Relaxed structures from a DFT study of these cases:
- Co (P63/mmc)
- pseudomorphic Co on TiN(111), with a full layer of O in the places of the next N

They can include metastable forms and reference structures, such as a clean host or a free molecule. Learned potentials proposed many of the starting structures, and made any amorphous part.

Whole layers (CoN3O2Ti4, net moment 2.3 μB), relaxed in r2SCAN+rVV10 with the first 4 atoms held:
10
Lattice="2.5869 -1.4935 0 0 2.9871 0 0 0 31.2" pbc="T T F"
O 0 0 2
Ti 1.725 0 2.95
N 0.862 1.494 4.17
Ti 0 0 5.389
N 1.725 -0.001 6.612
Ti 0.863 1.491 7.835
N 0 0 9.058
Ti 1.723 0.002 10.245
O 0.862 1.494 11.314
Co 0.828 1.494 13.287

Whole layers (CoN3O2Ti4, net moment 2.2 μB), relaxed in r2SCAN+rVV10 with the first 4 atoms held:
10
Lattice="2.5869 -1.4935 0 0 2.9871 0 0 0 31.2" pbc="T T F"
O 0 0 2
Ti 1.725 0 2.95
N 0.862 1.494 4.17
Ti 0 0 5.389
N 1.724 0.002 6.613
Ti 0.859 1.499 7.84
N 2.585 -1.491 9.059
Ti 1.723 0.003 10.232
O 0.867 1.485 11.359
Co 2.133 -0.707 12.957

Whole layers (CoN3O2Ti4, net moment 2.3 μB), relaxed in r2SCAN+rVV10 with the first 4 atoms held:
10
Lattice="2.5869 -1.4935 0 0 2.9871 0 0 0 31.2" pbc="T T F"
O 0 0 2
Ti 1.725 0 2.95
N 0.862 1.494 4.17
Ti 0 0 5.389
N 1.725 0 6.613
Ti 0.863 1.494 7.837
N 2.585 1.494 9.057
Ti 1.724 0 10.24
O 0.862 1.494 11.322
Co 0.883 1.495 13.274

Whole layers (CoN3O2Ti4, net moment 2.1 μB), relaxed in PBEsol with the first 4 atoms held:
10
Lattice="2.5869 -1.4935 0 0 2.9871 0 0 0 31.2" pbc="T T F"
O 0 0 2
Ti 1.725 0 2.95
N 0.862 1.494 4.17
Ti 0 0 5.389
N 1.724 0 6.6
Ti 0.862 1.494 7.814
N 0 0 9.024
Ti 1.724 0 10.197
O 0.862 1.494 11.274
Co 0.862 1.493 13.149

Whole layers (CoN3O2Ti4, net moment 2.1 μB), relaxed in rev-vdW-DF2 with the first 4 atoms held:
10
Lattice="2.5869 -1.4935 0 0 2.9871 0 0 0 31.2" pbc="T T F"
O 0 0 2
Ti 1.725 0 2.95
N 0.862 1.494 4.17
Ti 0 0 5.389
N 1.725 0 6.618
Ti 0.863 1.494 7.845
N 0.001 0 9.066
Ti 1.725 0 10.254
O 0.863 1.494 11.343
Co 0.863 1.494 13.252

Whole layers (CoN3O2Ti4, net moment 2.2 μB), relaxed in RPBE with the first 4 atoms held:
10
Lattice="2.5869 -1.4935 0 0 2.9871 0 0 0 31.2" pbc="T T F"
O 0 0 2
Ti 1.725 0 2.95
N 0.862 1.494 4.17
Ti 0 0 5.389
N 1.725 0 6.648
Ti 0.862 1.494 7.894
N 0 0 9.136
Ti 1.724 0 10.34
O 0.862 1.494 11.451
Co 0.864 1.495 13.429

Whole layers (Co2N3O2Ti4, net moment 4 μB), relaxed in r2SCAN+rVV10 with the first 4 atoms held:
11
Lattice="2.5869 -1.4935 0 0 2.9871 0 0 0 31.2" pbc="T T F"
O 0 0 2
Ti 1.725 0 2.95
N 0.862 1.494 4.17
Ti 0 0 5.389
N 1.724 0 6.612
Ti 0.861 1.493 7.842
N 2.585 1.493 9.064
Ti 1.722 -0.001 10.245
O 0.86 1.492 11.316
Co 0.855 1.491 13.285
Co 1.716 -0.003 14.731

Whole layers (Co2N3O2Ti4, net moment 4.1 μB), relaxed in r2SCAN+rVV10 with the first 4 atoms held:
11
Lattice="2.5869 -1.4935 0 0 2.9871 0 0 0 31.2" pbc="T T F"
O 0 0 2
Ti 1.725 0 2.95
N 0.862 1.494 4.17
Ti 0 0 5.389
N 1.725 0 6.612
Ti 0.863 1.494 7.841
N 0 0 9.063
Ti 1.724 0 10.245
O 0.863 1.494 11.313
Co 0.863 1.494 13.279
Co 0.001 0 14.726

Whole layers (Co2N3O2Ti4, net moment 3.9 μB), relaxed in PBEsol with the first 4 atoms held:
11
Lattice="2.5869 -1.4935 0 0 2.9871 0 0 0 31.2" pbc="T T F"
O 0 0 2
Ti 1.725 0 2.95
N 0.862 1.494 4.17
Ti 0 0 5.389
N 1.725 0 6.599
Ti 0.862 1.494 7.819
N 0 0 9.028
Ti 1.725 0 10.195
O 0.863 1.494 11.276
Co 0.862 1.494 13.194
Co 2.587 1.493 14.609

Whole layers (Co2N3O2Ti4, net moment 3.9 μB), relaxed in rev-vdW-DF2 with the first 4 atoms held:
11
Lattice="2.5869 -1.4935 0 0 2.9871 0 0 0 31.2" pbc="T T F"
O 0 0 2
Ti 1.725 0 2.95
N 0.862 1.494 4.17
Ti 0 0 5.389
N 1.725 0 6.617
Ti 0.862 1.494 7.848
N 0 0 9.069
Ti 1.725 0.001 10.251
O 0.863 1.494 11.343
Co 0.862 1.493 13.287
Co 2.586 1.493 14.74

Whole layers (Co2N3O2Ti4, net moment 3.9 μB), relaxed in RPBE with the first 4 atoms held:
11
Lattice="2.5869 -1.4935 0 0 2.9871 0 0 0 31.2" pbc="T T F"
O 0 0 2
Ti 1.725 0 2.95
N 0.862 1.494 4.17
Ti 0 0 5.389
N 1.725 0 6.646
Ti 0.862 1.494 7.898
N 0 0 9.139
Ti 1.725 0 10.339
O 0.862 1.494 11.454
Co 0.863 1.494 13.45
Co 0.001 0.001 14.98

Whole layers (Co3N3O2Ti4, net moment 6.2 μB), relaxed in r2SCAN+rVV10 with the first 4 atoms held:
12
Lattice="2.5869 -1.4935 0 0 2.9871 0 0 0 31.2" pbc="T T F"
O 0 0 2
Ti 1.725 0 2.95
N 0.862 1.494 4.17
Ti 0 0 5.389
N 1.725 0 6.612
Ti 0.862 1.494 7.838
N 0 0 9.061
Ti 1.724 0 10.242
O 0.863 1.493 11.314
Co 0.866 1.493 13.279
Co 2.572 1.494 14.861
Co 1.739 0 16.494

Whole layers (Co3N3O2Ti4, net moment 6.2 μB), relaxed in r2SCAN+rVV10 with the first 4 atoms held:
12
Lattice="2.5869 -1.4935 0 0 2.9871 0 0 0 31.2" pbc="T T F"
O 0 0 2
Ti 1.725 0 2.95
N 0.862 1.494 4.17
Ti 0 0 5.389
N 1.725 0 6.612
Ti 0.862 1.494 7.839
N 0 0 9.061
Ti 1.724 0 10.241
O 0.862 1.494 11.314
Co 0.865 1.489 13.278
Co 0.007 2.976 14.83
Co 0.869 1.483 16.407

Whole layers (Co3N3O2Ti4, net moment 6.2 μB), relaxed in r2SCAN+rVV10 with the first 4 atoms held:
12
Lattice="2.5869 -1.4935 0 0 2.9871 0 0 0 31.2" pbc="T T F"
O 0 0 2
Ti 1.725 0 2.95
N 0.862 1.494 4.17
Ti 0 0 5.389
N 1.724 0 6.612
Ti 0.862 1.494 7.838
N 0 0 9.061
Ti 1.725 0 10.245
O 0.862 1.494 11.311
Co 0.862 1.492 13.277
Co 1.715 0.014 14.863
Co 0.006 2.975 16.492

Whole layers (Co3N3O2Ti4, net moment 6.2 μB), relaxed in r2SCAN+rVV10 with the first 4 atoms held:
12
Lattice="2.5869 -1.4935 0 0 2.9871 0 0 0 31.2" pbc="T T F"
O 0 0 2
Ti 1.725 0 2.95
N 0.862 1.494 4.17
Ti 0 0 5.389
N 1.725 0 6.612
Ti 0.862 1.494 7.84
N 0 0 9.062
Ti 1.724 0 10.243
O 0.862 1.494 11.313
Co 0.859 1.499 13.279
Co 1.717 0.013 14.833
Co 0.855 1.506 16.41

Whole layers (Co3N3O2Ti4, net moment 5.7 μB), relaxed in PBEsol with the first 4 atoms held:
12
Lattice="2.5869 -1.4935 0 0 2.9871 0 0 0 31.2" pbc="T T F"
O 0 0 2
Ti 1.725 0 2.95
N 0.862 1.494 4.17
Ti 0 0 5.389
N 1.725 0 6.599
Ti 0.862 1.494 7.815
N 0 0 9.025
Ti 1.725 0 10.196
O 0.862 1.494 11.273
Co 0.862 1.494 13.179
Co 0 0 14.726
Co 0.862 1.494 16.25

Whole layers (Co3N3O2Ti4, net moment 5.7 μB), relaxed in rev-vdW-DF2 with the first 4 atoms held:
12
Lattice="2.5869 -1.4935 0 0 2.9871 0 0 0 31.2" pbc="T T F"
O 0 0 2
Ti 1.725 0 2.95
N 0.862 1.494 4.17
Ti 0 0 5.389
N 1.725 0 6.617
Ti 0.862 1.494 7.845
N 0 0 9.067
Ti 1.725 0 10.253
O 0.862 1.494 11.341
Co 0.863 1.493 13.275
Co 0.001 2.986 14.861
Co 0.863 1.492 16.429

Whole layers (Co3N3O2Ti4, net moment 5.8 μB), relaxed in RPBE with the first 4 atoms held:
12
Lattice="2.5869 -1.4935 0 0 2.9871 0 0 0 31.2" pbc="T T F"
O 0 0 2
Ti 1.725 0 2.95
N 0.862 1.494 4.17
Ti 0 0 5.389
N 1.725 0 6.646
Ti 0.862 1.494 7.894
N 0 0 9.136
Ti 1.725 0 10.339
O 0.862 1.494 11.45
Co 0.862 1.494 13.441
Co 0 0 15.098
Co 0.862 1.494 16.747
